Relaxed structures: CsRbMgCrH6

In CsRbMgCrH6, the spins of the Cr atoms were started parallel, alternating in sign from one plane of Cr to the next, or absent. Indices refer to the conventional cell of the ordered crystal (P3m1). On the hexagonal axes of the simpler crystal in which Rb and Cs aren't told apart, (0001) is of the type {0001} and (10-10) is of the type {10-10}. The atoms, the lattice and the sizes of the moments relaxed in each state.

CsRbMgCrH6 (P3m1), spins ferromagnetic, relaxed in r2SCAN (our DFT code):
{"group": "P3m1", "cell": {"a": 6.228, "c": 5.015}, "sites": [["Cr", "1a", 0, 0, 0.4945], ["Cs", "1c", "2/3", "1/3", 0.7524], ["H", "3d", 0.131, 0.262, 0.7083], ["H", "3d", 0.2616, 0.1308, 0.2795], ["Mg", "1a", 0, 0, 0.9951], ["Rb", "1b", "1/3", "2/3", 0.2948]]}

CsRbMgCrH6 (P3m1), spins ferromagnetic, relaxed in PBEsol (our DFT code):
{"group": "P3m1", "cell": {"a": 6.131, "c": 5.02}, "sites": [["Cr", "1a", 0, 0, 0.4942], ["Cs", "1c", "2/3", "1/3", 0.7501], ["H", "3d", 0.1321, 0.2642, 0.7026], ["H", "3d", 0.264, 0.132, 0.2842], ["Mg", "1a", 0, 0, 0.9948], ["Rb", "1b", "1/3", "2/3", 0.3003]]}

CsRbMgCrH6 (P3m1), spins ferromagnetic, relaxed in LDA (GPAW):
{"group": "P3m1", "cell": {"a": 5.996, "c": 4.955}, "sites": [["Cr", "1a", 0, 0, 0.4937], ["Cs", "1c", "2/3", "1/3", 0.7589], ["H", "3d", 0.1341, 0.2682, 0.7024], ["H", "3d", 0.2684, 0.1342, 0.284], ["Mg", "1a", 0, 0, 0.9945], ["Rb", "1b", "1/3", "2/3", 0.2937]]}

CsRbMgCrH6 (P3m1), spins ferromagnetic, relaxed in r2SCAN+rVV10 (our DFT code):
{"group": "P3m1", "cell": {"a": 6.152, "c": 4.994}, "sites": [["Cr", "1a", 0, 0, 0.495], ["Cs", "1c", "2/3", "1/3", 0.7567], ["H", "3d", 0.1329, 0.2657, 0.7088], ["H", "3d", 0.2652, 0.1326, 0.2798], ["Mg", "1a", 0, 0, 0.9955], ["Rb", "1b", "1/3", "2/3", 0.2869]]}

CsRbMgCrH6 (P3m1), spins alternating (0001) planes, relaxed in r2SCAN (our DFT code):
{"group": "P3m1", "cell": {"a": 6.227, "c": 5.017}, "sites": [["Cr", "1a", 0, 0, 0.5055], ["Cs", "1c", "2/3", "1/3", 0.2473], ["H", "3d", 0.131, 0.2621, 0.2918], ["H", "3d", 0.2616, 0.1308, 0.7205], ["Mg", "1a", 0, 0, 0.0049], ["Rb", "1b", "1/3", "2/3", 0.7054]]}

CsRbMgCrH6 (P3m1), spins alternating (0001) planes, relaxed in PBEsol (our DFT code):
{"group": "P3m1", "cell": {"a": 6.128, "c": 5.022}, "sites": [["Cr", "1a", 0, 0, 0.5057], ["Cs", "1b", "1/3", "2/3", 0.2493], ["H", "3d", 0.1321, 0.2641, 0.7158], ["H", "3d", 0.2643, 0.1322, 0.2974], ["Mg", "1a", 0, 0, 0.0052], ["Rb", "1c", "2/3", "1/3", 0.7005]]}

CsRbMgCrH6 (P3m1), spins alternating (0001) planes, relaxed in r2SCAN+rVV10 (our DFT code):
{"group": "P3m1", "cell": {"a": 6.151, "c": 4.995}, "sites": [["Cr", "1a", 0, 0, 0.495], ["Cs", "1c", "2/3", "1/3", 0.757], ["H", "3d", 0.1329, 0.2658, 0.7087], ["H", "3d", 0.2653, 0.1326, 0.28], ["Mg", "1a", 0, 0, 0.9955], ["Rb", "1b", "1/3", "2/3", 0.2865]]}

CsRbMgCrH6 (started in P3m1), spins alternating (10-10) planes, relaxed in r2SCAN (our DFT code):
{"group": "Cm", "cell": {"a": 10.79, "b": 6.227, "c": 5.015, "beta": 90.01}, "sites": [["Cr", "2a", 0.5, 0.5, 0.5055], ["Cs", "2a", 0.1667, 0.5, 0.2481], ["H", "2a", 0.131, 0, 0.2918], ["H", "2a", 0.3692, 0.5, 0.7204], ["H", "4b", 0.0654, 0.1962, 0.7205], ["H", "4b", 0.4345, 0.3035, 0.2916], ["Mg", "2a", 0.5, 0.5, 0.0049], ["Rb", "2a", 0.3333, 0, 0.7051]]}

CsRbMgCrH6 (started in P3m1), spins alternating (10-10) planes, relaxed in PBEsol (our DFT code):
{"group": "Cm", "cell": {"a": 10.624, "b": 6.127, "c": 5.02, "beta": 90.04}, "sites": [["Cr", "2a", 0.5, 0.5, 0.5056], ["Cs", "2a", 0.1668, 0.5, 0.2512], ["H", "2a", 0.1321, 0, 0.2975], ["H", "2a", 0.368, 0.5, 0.7154], ["H", "4b", 0.066, 0.1982, 0.7157], ["H", "4b", 0.434, 0.3018, 0.297], ["Mg", "2a", 0, 0, 0.005], ["Rb", "2a", 0.3333, 0, 0.6998]]}

CsRbMgCrH6 (started in P3m1), spins alternating (10-10) planes, relaxed in r2SCAN+rVV10 (our DFT code):
{"group": "Pm", "cell": {"a": 4.994, "b": 6.151, "c": 10.66, "beta": 90.01}, "sites": [["Cr", "1a", 0.505, 0, 0], ["Cr", "1b", 0.505, 0.5, 0.5], ["Cs", "1a", 0.2436, 0, 0.6667], ["Cs", "1b", 0.244, 0.5, 0.1667], ["H", "1a", 0.2912, 0, 0.1328], ["H", "1a", 0.7201, 0, 0.8674], ["H", "1b", 0.2912, 0.5, 0.6329], ["H", "1b", 0.72, 0.5, 0.3674], ["H", "2c", 0.291, 0.1994, 0.9336], ["H", "2c", 0.2911, 0.3006, 0.4336], ["H", "2c", 0.7201, 0.199, 0.0663], ["H", "2c", 0.7202, 0.3011, 0.5664], ["Mg", "1a", 0.0044, 0, 0], ["Mg", "1b", 0.0045, 0.5, 0.5], ["Rb", "1a", 0.7131, 0, 0.3333], ["Rb", "1b", 0.7131, 0.5, 0.8332]]}

CsRbMgCrH6 (started in P3m1), spins alternating (10-11) planes, relaxed in r2SCAN (our DFT code):
{"group": "Cm", "cell": {"a": 10.788, "b": 6.226, "c": 5.017, "beta": 90.02}, "sites": [["Cr", "2a", 0, 0, 0.4946], ["Cs", "2a", 0.3333, 0, 0.7521], ["H", "2a", 0.1308, 0, 0.2797], ["H", "2a", 0.369, 0.5, 0.708], ["H", "4b", 0.0656, 0.1966, 0.7083], ["H", "4b", 0.4346, 0.3037, 0.2796], ["Mg", "2a", 0.5, 0.5, 0.9951], ["Rb", "2a", 0.1667, 0.5, 0.2948]]}

CsRbMgCrH6 (started in P3m1), spins alternating (10-11) planes, relaxed in PBEsol (our DFT code):
{"group": "Cm", "cell": {"a": 10.62, "b": 6.125, "c": 5.022, "beta": 90.06}, "sites": [["Cr", "2a", 0, 0, 0.4944], ["Cs", "2a", 0.3333, 0, 0.7489], ["H", "2a", 0.132, 0, 0.2848], ["H", "2a", 0.3679, 0.5, 0.7022], ["H", "4b", 0.0661, 0.1983, 0.7029], ["H", "4b", 0.4339, 0.3018, 0.2844], ["Mg", "2a", 0.5, 0.5, 0.995], ["Rb", "2a", 0.1667, 0.5, 0.3002]]}

CsRbMgCrH6 (started in P3m1), spins alternating (10-11) planes, relaxed in r2SCAN+rVV10 (our DFT code):
{"group": "Cm", "cell": {"a": 10.659, "b": 6.148, "c": 4.995, "beta": 90.02}, "sites": [["Cr", "2a", 0.5, 0.5, 0.4951], ["Cs", "2a", 0.3335, 0, 0.7562], ["H", "2a", 0.1326, 0, 0.2804], ["H", "2a", 0.3672, 0.5, 0.7087], ["H", "4b", 0.0663, 0.1997, 0.7088], ["H", "4b", 0.4335, 0.3011, 0.2799], ["Mg", "2a", 0.0002, 0, 0.9956], ["Rb", "2a", 0.1669, 0.5, 0.2866]]}

CsRbMgCrH6 (P3m1), no spin, relaxed in r2SCAN (our DFT code):
{"group": "P3m1", "cell": {"a": 6.238, "c": 4.992}, "sites": [["Cr", "1a", 0, 0, 0.4942], ["Cs", "1c", "2/3", "1/3", 0.7406], ["H", "3d", 0.1294, 0.2587, 0.7061], ["H", "3d", 0.2593, 0.1296, 0.2828], ["Mg", "1a", 0, 0, 0.9949], ["Rb", "1b", "1/3", "2/3", 0.3037]]}

CsRbMgCrH6 (P3m1), no spin, relaxed in PBEsol (our DFT code):
{"group": "P3m1", "cell": {"a": 6.14, "c": 4.998}, "sites": [["Cr", "1a", 0, 0, 0.4943], ["Cs", "1c", "2/3", "1/3", 0.7359], ["H", "3d", 0.131, 0.2621, 0.7013], ["H", "3d", 0.263, 0.1315, 0.2875], ["Mg", "1a", 0, 0, 0.995], ["Rb", "1b", "1/3", "2/3", 0.3082]]}

CsRbMgCrH6 (P3m1), no spin, relaxed in LDA (GPAW):
{"group": "P3m1", "cell": {"a": 6.006, "c": 4.93}, "sites": [["Cr", "1a", 0, 0, 0.4936], ["Cs", "1c", "2/3", "1/3", 0.747], ["H", "3d", 0.1332, 0.2664, 0.7009], ["H", "3d", 0.2679, 0.1339, 0.2867], ["Mg", "1a", 0, 0, 0.9945], ["Rb", "1b", "1/3", "2/3", 0.3019]]}

CsRbMgCrH6 (P3m1), no spin, relaxed in r2SCAN+rVV10 (our DFT code):
{"group": "P3m1", "cell": {"a": 6.164, "c": 4.97}, "sites": [["Cr", "1a", 0, 0, 0.4945], ["Cs", "1c", "2/3", "1/3", 0.7457], ["H", "3d", 0.1311, 0.2623, 0.7067], ["H", "3d", 0.2629, 0.1314, 0.2829], ["Mg", "1a", 0, 0, 0.9952], ["Rb", "1b", "1/3", "2/3", 0.2958]]}
